Relaxed surfaces of BiCeHf10O24 (P1)

Miller indices refer to the conventional cell with roughly a = 13.8 Å, b = 7.3 Å, c = 9.6 Å, alpha = 93.6°, beta = 88.3°, gamma = 63.4°. A slab's termination, or an adsorbate's site, needn't be the most stable one. Unless it was free, the lattice is the bulk crystal's, which may come from another functional.

A (001) slab (2 Bi, 2 Ce, 20 Hf and 48 O atoms), relaxed in r2SCAN with the first 24 atoms held:
72
Lattice="7.3462 0 0 1.1844 12.3107 0 0 0 24.427" pbc="T T F"
O 4.869 0.759 9.697
O 1.761 6.913 9.681
O 2.9 2.999 10.071
O 7.222 9.202 10.084
O 0.488 0.348 10.216
O 4.744 6.542 10.231
Hf 2.845 5.255 10.559
Hf 7.153 11.428 10.581
Hf 0.993 2.333 10.814
Hf 5.308 8.51 10.825
O 0.973 4.485 10.882
O 5.276 10.647 10.871
O 6.343 2.864 10.986
Hf 6.29 5.035 11.016
O 3.3 9.006 10.998
Hf 3.262 11.164 11
Hf 4.458 2.108 11.234
Hf 1.416 8.251 11.226
O 2.663 0.79 11.616
O 6.869 7.061 11.611
O 4.388 4.337 11.708
O 1.374 10.519 11.768
O 5.566 0.459 12.074
O 2.457 6.6 12.063
O 5.573 5.038 6.577
O 2.5 11.183 6.571
O 6.539 1.209 7.043
O 1.154 4.533 7.119
O 3.467 7.373 7.053
O 5.432 10.694 7.116
Hf 6.481 3.542 7.47
Hf 3.421 9.688 7.462
O 2.668 1.077 7.628
O 4.56 2.676 7.612
O 6.941 7.237 7.626
O 1.489 8.831 7.596
Hf 4.735 0.507 7.733
Hf 1.65 6.663 7.718
Hf 0.801 0.198 7.966
Hf 2.573 3.197 7.986
Hf 5.074 6.367 7.982
Hf 6.859 9.368 7.988
O 3.221 5.148 8.51
O 7.493 11.313 8.512
O 0.742 2.478 8.677
O 5.038 8.645 8.677
O 6.136 4.737 9.013
O 3.072 10.876 9.007
O 1.015 2.386 12.92
O 5.292 8.605 12.887
O 6.521 4.977 13.126
O 3.551 10.997 13.12
O 4.077 2.215 13.27
O 1.035 8.422 13.283
Hf 2.315 0.908 13.805
Hf 6.582 7.093 13.819
Hf 1.653 10.319 13.841
Hf 4.765 4.174 13.854
O 7.041 10.802 14.136
Ce 5.785 0.812 14.23
O 2.824 4.672 14.216
Ce 2.704 6.927 14.263
O 0.522 0.003 14.372
Bi 5.057 10.014 14.44
O 4.81 6.194 14.474
Bi 0.946 3.697 14.703
O 5.898 2.878 14.943
O 0.778 6.421 14.948
O 4.98 12.118 14.926
O 3.049 9.246 14.953
O 6.075 8.505 15.349
O 2.133 2.088 15.353

A (001) slab (2 Bi, 2 Ce, 20 Hf and 48 O atoms), relaxed in r2SCAN with the first 24 atoms held:
72
Lattice="7.3462 0 0 1.1844 12.3107 0 0 0 24.427" pbc="T T F"
O 2.133 2.088 6.573
O 6.075 8.505 6.577
O 5.898 2.878 6.983
O 0.778 6.421 6.977
O 3.049 9.246 6.972
O 4.98 12.118 7
Bi 0.946 3.697 7.222
O 4.81 6.194 7.452
Bi 5.057 10.014 7.485
O 0.522 0.003 7.553
Ce 5.785 0.812 7.696
O 2.824 4.672 7.709
Ce 2.704 6.927 7.662
O 7.041 10.802 7.79
Hf 2.315 0.908 8.121
Hf 4.765 4.174 8.072
Hf 6.582 7.093 8.106
Hf 1.653 10.319 8.085
O 1.035 8.422 8.642
O 4.077 2.215 8.656
O 6.521 4.977 8.799
O 3.551 10.997 8.806
O 1.015 2.386 9.005
O 5.292 8.605 9.039
O 5.604 0.467 9.837
O 2.519 6.623 9.833
O 4.396 4.31 10.18
O 1.366 10.518 10.172
O 6.877 7.064 10.316
O 2.612 0.854 10.355
Hf 4.465 2.069 10.703
Hf 1.412 8.221 10.701
O 6.339 2.849 10.924
Hf 6.358 5.048 10.891
Hf 3.297 11.196 10.949
O 1.012 4.479 11.042
O 3.272 8.999 10.964
Hf 0.976 2.299 11.091
Hf 5.265 8.456 11.129
O 5.296 10.638 11.066
Hf 2.889 5.28 11.34
Hf 7.174 11.448 11.361
O 0.488 0.327 11.721
O 4.764 6.479 11.689
O 2.933 3.024 11.867
O 7.235 9.2 11.873
O 4.808 0.718 12.269
O 1.713 6.873 12.26
O 6.166 4.727 12.906
O 3.102 10.889 12.932
O 0.755 2.46 13.239
O 5.038 8.616 13.244
O 3.239 5.157 13.414
O 7.507 11.315 13.437
Hf 2.594 3.191 13.921
Hf 6.874 9.348 13.935
Hf 0.815 0.186 13.988
Hf 5.088 6.329 13.972
Hf 4.737 0.49 14.23
Hf 1.66 6.639 14.222
O 2.674 1.077 14.34
O 4.579 2.664 14.306
O 6.947 7.227 14.325
O 1.504 8.819 14.326
Hf 6.505 3.515 14.441
Hf 3.431 9.669 14.469
O 1.171 4.523 14.799
O 5.437 10.67 14.815
O 6.552 1.205 14.9
O 3.479 7.356 14.886
O 5.594 5.007 15.357
O 2.511 11.161 15.369

A (001) slab with H added as an adsorbate (2 Bi, 2 Ce, 1 H, 20 Hf and 48 O atoms, net moment 1 μB), relaxed in r2SCAN with the first 24 atoms held:
73
Lattice="7.3462 0 0 1.1844 12.3107 0 0 0 24.427" pbc="T T F"
O 5.573 5.038 6.579
O 2.5 11.183 6.573
O 6.539 1.209 7.044
O 1.154 4.533 7.12
O 3.467 7.373 7.055
O 5.432 10.694 7.117
Hf 6.481 3.542 7.472
Hf 3.421 9.688 7.463
O 2.668 1.077 7.63
O 4.56 2.676 7.614
O 6.941 7.237 7.627
O 1.489 8.831 7.598
Hf 4.735 0.507 7.735
Hf 1.65 6.663 7.72
Hf 0.801 0.198 7.968
Hf 2.573 3.197 7.987
Hf 5.074 6.367 7.983
Hf 6.859 9.368 7.99
O 3.221 5.148 8.511
O 7.493 11.313 8.513
O 0.742 2.478 8.678
O 5.038 8.645 8.679
O 6.136 4.737 9.014
O 3.072 10.876 9.009
O 4.801 0.725 9.687
O 1.726 6.892 9.672
O 2.94 3.034 10.06
O 7.21 9.203 10.064
O 0.487 0.337 10.222
O 4.739 6.509 10.22
Hf 2.889 5.292 10.577
Hf 7.16 11.452 10.591
Hf 0.987 2.314 10.82
O 1.008 4.497 10.845
Hf 5.253 8.479 10.843
O 5.28 10.642 10.884
O 6.341 2.856 10.997
Hf 6.361 5.047 10.992
O 3.27 9.012 11.013
Hf 3.285 11.211 11.018
Hf 4.474 2.074 11.236
Hf 1.398 8.237 11.217
O 2.596 0.891 11.595
O 6.859 7.043 11.559
O 4.419 4.355 11.737
O 1.338 10.5 11.742
O 5.593 0.464 12.118
O 2.507 6.625 12.101
O 1.048 2.482 12.896
O 5.294 8.575 12.98
O 6.603 4.952 13.104
O 3.515 11.081 13.144
O 0.962 8.39 13.243
O 4.085 2.266 13.266
Hf 6.611 7.035 13.731
Hf 2.323 0.964 13.817
Hf 4.743 4.194 13.824
Hf 1.631 10.338 13.831
O 2.832 4.688 14.25
Ce 5.787 0.824 14.295
Ce 2.726 6.992 14.258
O 7.073 10.808 14.312
O 0.535 0.052 14.381
O 4.833 6.206 14.406
Bi 0.862 3.827 14.575
Bi 5.053 10.04 14.62
O 3.852 0.189 14.928
O 5.994 3.027 14.941
O 0.778 6.228 14.897
O 2.744 9.106 14.99
O 1.943 2.217 15.382
O 6.31 8.229 15.454
H 7.033 8.372 16.069

A (001) slab with H added as an adsorbate (2 Bi, 2 Ce, 1 H, 20 Hf and 48 O atoms, net moment 1 μB), relaxed in r2SCAN with the first 24 atoms held:
73
Lattice="7.3462 0 0 1.1844 12.3107 0 0 0 24.427" pbc="T T F"
O 2.133 2.088 6.573
O 6.075 8.505 6.577
O 5.898 2.878 6.983
O 0.778 6.421 6.977
O 3.049 9.246 6.972
O 4.98 12.118 7
Bi 0.946 3.697 7.222
O 4.81 6.194 7.452
Bi 5.057 10.014 7.485
O 0.522 0.003 7.553
Ce 5.785 0.812 7.696
O 2.824 4.672 7.709
Ce 2.704 6.927 7.662
O 7.041 10.802 7.79
Hf 2.315 0.908 8.121
Hf 4.765 4.174 8.072
Hf 6.582 7.093 8.106
Hf 1.653 10.319 8.085
O 1.035 8.422 8.642
O 4.077 2.215 8.656
O 6.521 4.977 8.799
O 3.551 10.997 8.806
O 1.015 2.386 9.005
O 5.292 8.605 9.039
O 5.598 0.476 9.904
O 2.502 6.612 9.88
O 4.396 4.313 10.21
O 1.353 10.492 10.217
O 2.614 0.859 10.387
O 6.881 7.048 10.359
Hf 4.464 2.061 10.686
Hf 1.403 8.224 10.681
Hf 6.361 5.038 10.873
Hf 3.293 11.188 10.902
Hf 0.981 2.291 11.048
O 6.34 2.85 10.967
O 3.273 8.985 10.981
O 1.006 4.464 11.067
Hf 5.27 8.481 11.057
O 5.295 10.625 11.098
Hf 2.872 5.278 11.334
Hf 7.177 11.453 11.359
O 0.489 0.332 11.742
O 4.75 6.493 11.716
O 2.927 3.021 11.893
O 7.223 9.18 11.901
O 4.802 0.729 12.309
O 1.701 6.869 12.296
O 6.132 4.747 12.945
O 3.085 10.876 12.928
O 0.747 2.463 13.254
O 5.038 8.556 13.271
O 3.247 5.164 13.457
O 7.508 11.305 13.465
Hf 5.033 6.448 13.835
Hf 2.62 3.191 13.918
Hf 6.875 9.341 13.927
Hf 0.821 0.176 13.961
Hf 4.729 0.475 14.235
Hf 1.643 6.638 14.229
O 2.681 1.086 14.337
Hf 6.572 3.428 14.347
O 4.593 2.714 14.362
O 6.911 7.195 14.409
O 1.484 8.799 14.368
Hf 3.418 9.685 14.46
O 1.128 4.504 14.82
O 5.414 10.661 14.8
O 6.556 1.216 14.877
O 3.474 7.345 14.9
O 2.511 11.167 15.371
O 5.624 5.012 15.478
H 6.188 5.524 16.069

A (001) slab with H added as an adsorbate (2 Bi, 2 Ce, 1 H, 20 Hf and 48 O atoms, net moment 1 μB), relaxed in r2SCAN with the first 24 atoms held:
73
Lattice="7.3462 0 0 1.1844 12.3107 0 0 0 24.427" pbc="T T F"
O 5.573 5.038 6.579
O 2.5 11.183 6.573
O 6.539 1.209 7.044
O 1.154 4.533 7.12
O 3.467 7.373 7.055
O 5.432 10.694 7.117
Hf 6.481 3.542 7.472
Hf 3.421 9.688 7.463
O 2.668 1.077 7.63
O 4.56 2.676 7.614
O 6.941 7.237 7.627
O 1.489 8.831 7.598
Hf 4.735 0.507 7.735
Hf 1.65 6.663 7.72
Hf 0.801 0.198 7.968
Hf 2.573 3.197 7.987
Hf 5.074 6.367 7.983
Hf 6.859 9.368 7.99
O 3.221 5.148 8.511
O 7.493 11.313 8.513
O 0.742 2.478 8.678
O 5.038 8.645 8.679
O 6.136 4.737 9.014
O 3.072 10.876 9.009
O 4.798 0.725 9.688
O 1.727 6.88 9.671
O 2.913 3.037 10.058
O 7.219 9.211 10.052
O 0.489 0.347 10.217
O 4.744 6.491 10.235
Hf 2.878 5.273 10.587
Hf 7.169 11.458 10.591
Hf 0.974 2.317 10.842
Hf 5.261 8.461 10.822
O 0.994 4.503 10.911
O 5.301 10.629 10.924
O 6.335 2.879 11.02
Hf 6.333 5.064 11.021
O 3.274 9.011 10.966
Hf 3.299 11.215 11
Hf 4.46 2.079 11.234
Hf 1.411 8.24 11.187
O 2.609 0.886 11.587
O 6.895 7.08 11.552
O 1.362 10.512 11.726
O 4.374 4.307 11.751
O 5.622 0.493 12.099
O 2.522 6.631 12.105
O 1.017 2.422 12.943
O 5.145 8.424 12.946
O 6.397 5.109 13.137
O 3.517 11.058 13.116
O 0.991 8.414 13.233
O 4.085 2.224 13.281
Hf 2.326 0.927 13.841
Hf 6.667 7.137 13.787
Hf 1.655 10.349 13.814
Hf 4.759 4.112 13.877
O 7.054 10.804 14.104
Ce 5.797 0.801 14.273
O 2.902 4.752 14.275
Ce 2.699 7.027 14.252
O 0.547 0.006 14.451
Bi 5.094 9.985 14.535
Bi 0.966 3.735 14.697
O 3.855 0 14.916
O 4.997 6.106 14.936
O 0.836 6.429 14.944
O 5.951 2.909 14.96
O 2.855 9.154 14.963
O 2.109 2.145 15.382
O 6.224 8.391 15.37
H 5.182 6.396 15.837

A (001) slab with H added as an adsorbate (2 Bi, 2 Ce, 1 H, 20 Hf and 48 O atoms, net moment 1 μB), relaxed in r2SCAN with the first 24 atoms held:
73
Lattice="7.3462 0 0 1.1844 12.3107 0 0 0 24.427" pbc="T T F"
O 5.573 5.038 6.579
O 2.5 11.183 6.573
O 6.539 1.209 7.044
O 1.154 4.533 7.12
O 3.467 7.373 7.055
O 5.432 10.694 7.117
Hf 6.481 3.542 7.472
Hf 3.421 9.688 7.463
O 2.668 1.077 7.63
O 4.56 2.676 7.614
O 6.941 7.237 7.627
O 1.489 8.831 7.598
Hf 4.735 0.507 7.735
Hf 1.65 6.663 7.72
Hf 0.801 0.198 7.968
Hf 2.573 3.197 7.987
Hf 5.074 6.367 7.983
Hf 6.859 9.368 7.99
O 3.221 5.148 8.511
O 7.493 11.313 8.513
O 0.742 2.478 8.678
O 5.038 8.645 8.679
O 6.136 4.737 9.014
O 3.072 10.876 9.009
O 4.797 0.714 9.687
O 1.713 6.882 9.675
O 2.933 3.045 10.051
O 7.206 9.209 10.067
O 0.48 0.33 10.218
O 4.738 6.507 10.221
Hf 2.888 5.299 10.578
Hf 7.163 11.433 10.585
Hf 0.972 2.309 10.802
O 1.016 4.478 10.896
Hf 5.248 8.472 10.851
O 5.28 10.648 10.905
O 6.334 2.853 10.962
Hf 6.366 5.061 11.007
O 3.26 9.027 11.008
Hf 3.281 11.204 11.018
Hf 4.47 2.086 11.203
Hf 1.386 8.233 11.236
O 2.591 0.924 11.559
O 6.863 7.044 11.575
O 4.424 4.343 11.727
O 1.334 10.499 11.761
O 5.618 0.479 12.1
O 2.525 6.646 12.089
O 0.888 2.333 12.933
O 5.24 8.548 12.96
O 6.591 4.898 13.12
O 3.469 11.198 13.147
O 4.084 2.212 13.246
O 0.979 8.397 13.265
Hf 2.275 0.97 13.746
Hf 4.725 4.173 13.814
Hf 6.591 7.078 13.839
Hf 1.667 10.348 13.856
O 2.784 4.663 14.077
Ce 5.907 0.866 14.208
O 7.069 10.904 14.233
Ce 2.726 6.989 14.251
O 0.563 0.045 14.537
O 4.807 6.144 14.453
Bi 0.847 3.862 14.563
Bi 5.194 9.855 14.726
O 0.784 6.169 14.913
O 2.82 9.094 14.949
O 5.95 2.966 14.95
O 3.767 0.336 15.201
O 2.017 2.263 15.347
O 6.361 8.275 15.39
H 3.501 0.85 15.979

A (001) slab with H added as an adsorbate (2 Bi, 2 Ce, 1 H, 20 Hf and 48 O atoms, net moment 1 μB), relaxed in r2SCAN with the first 24 atoms held:
73
Lattice="7.3462 0 0 1.1844 12.3107 0 0 0 24.427" pbc="T T F"
O 5.573 5.038 6.579
O 2.5 11.183 6.573
O 6.539 1.209 7.044
O 1.154 4.533 7.12
O 3.467 7.373 7.055
O 5.432 10.694 7.117
Hf 6.481 3.542 7.472
Hf 3.421 9.688 7.463
O 2.668 1.077 7.63
O 4.56 2.676 7.614
O 6.941 7.237 7.627
O 1.489 8.831 7.598
Hf 4.735 0.507 7.735
Hf 1.65 6.663 7.72
Hf 0.801 0.198 7.968
Hf 2.573 3.197 7.987
Hf 5.074 6.367 7.983
Hf 6.859 9.368 7.99
O 3.221 5.148 8.511
O 7.493 11.313 8.513
O 0.742 2.478 8.678
O 5.038 8.645 8.679
O 6.136 4.737 9.014
O 3.072 10.876 9.009
O 4.81 0.735 9.684
O 1.716 6.882 9.677
O 2.93 3.04 10.062
O 7.219 9.199 10.063
O 0.481 0.344 10.218
O 4.744 6.503 10.224
Hf 2.886 5.294 10.581
Hf 7.162 11.45 10.587
Hf 0.979 2.319 10.84
Hf 5.26 8.474 10.822
O 1.007 4.486 10.882
O 5.28 10.653 10.851
O 6.344 2.859 11.013
Hf 6.36 5.057 11.021
O 3.266 9.009 10.997
Hf 3.283 11.2 10.988
Hf 4.472 2.084 11.22
Hf 1.4 8.228 11.233
O 2.595 0.886 11.56
O 6.86 7.047 11.595
O 4.411 4.345 11.739
O 1.344 10.511 11.742
O 5.594 0.474 12.107
O 2.508 6.617 12.113
O 5.314 8.64 12.898
O 1.023 2.415 12.98
O 6.592 4.924 13.148
O 3.524 11.105 13.105
O 4.041 2.236 13.245
O 1.005 8.422 13.265
Hf 2.343 0.878 13.731
Hf 4.707 4.185 13.832
Hf 6.587 7.122 13.817
Hf 1.663 10.35 13.827
Ce 5.807 0.843 14.264
O 2.804 4.661 14.306
Ce 2.705 6.982 14.289
O 7.097 10.846 14.251
O 0.567 0.051 14.412
O 4.799 6.21 14.381
Bi 0.789 3.887 14.618
Bi 5.127 9.986 14.576
O 3.856 0.07 14.9
O 0.769 6.342 14.926
O 2.915 9.181 14.941
O 5.813 2.955 14.999
O 6.211 8.373 15.385
O 2.055 2.078 15.451
H 2.763 2.181 16.09

A (001) slab (2 Bi, 2 Ce, 20 Hf and 48 O atoms), relaxed in r2SCAN with the first 24 atoms held:
72
Lattice="7.3462 0 0 1.1844 12.3107 0 0 0 24.427" pbc="T T F"
O 5.573 5.038 6.579
O 2.5 11.183 6.573
O 6.539 1.209 7.044
O 1.154 4.533 7.12
O 3.467 7.373 7.055
O 5.432 10.694 7.117
Hf 6.481 3.542 7.472
Hf 3.421 9.688 7.463
O 2.668 1.077 7.63
O 4.56 2.676 7.614
O 6.941 7.237 7.627
O 1.489 8.831 7.598
Hf 4.735 0.507 7.735
Hf 1.65 6.663 7.72
Hf 0.801 0.198 7.968
Hf 2.573 3.197 7.987
Hf 5.074 6.367 7.983
Hf 6.859 9.368 7.99
O 3.221 5.148 8.511
O 7.493 11.313 8.513
O 0.742 2.478 8.678
O 5.038 8.645 8.679
O 6.136 4.737 9.014
O 3.072 10.876 9.009
O 4.81 0.735 9.688
O 1.715 6.878 9.681
O 2.925 3.042 10.062
O 7.226 9.202 10.063
O 0.476 0.344 10.21
O 4.746 6.492 10.233
Hf 2.88 5.281 10.589
Hf 7.162 11.455 10.584
Hf 0.972 2.318 10.842
Hf 5.257 8.466 10.795
O 0.999 4.491 10.886
O 5.285 10.653 10.855
O 6.329 2.861 11.016
Hf 6.353 5.051 11.042
O 3.262 9.007 10.97
Hf 3.291 11.221 10.977
Hf 4.453 2.074 11.241
Hf 1.409 8.216 11.235
O 2.588 0.889 11.563
O 6.865 7.064 11.612
O 1.359 10.526 11.744
O 4.385 4.316 11.766
O 5.598 0.474 12.117
O 2.515 6.619 12.121
O 5.276 8.606 12.864
O 0.999 2.417 12.953
O 6.531 4.991 13.146
O 3.55 11.045 13.086
O 4.055 2.192 13.29
O 1.02 8.423 13.289
Hf 2.293 0.943 13.83
Hf 6.57 7.111 13.836
Hf 1.64 10.339 13.799
Hf 4.746 4.18 13.856
O 7.031 10.806 14.138
Ce 5.768 0.818 14.275
O 2.816 4.678 14.271
Ce 2.699 6.943 14.312
O 0.507 0.007 14.376
Bi 5.042 10.03 14.409
O 4.804 6.197 14.48
Bi 0.92 3.724 14.736
O 3.042 9.278 14.92
O 4.958 12.121 14.938
O 5.887 2.887 14.951
O 0.765 6.437 14.974
O 6.034 8.515 15.339
O 2.096 2.09 15.386
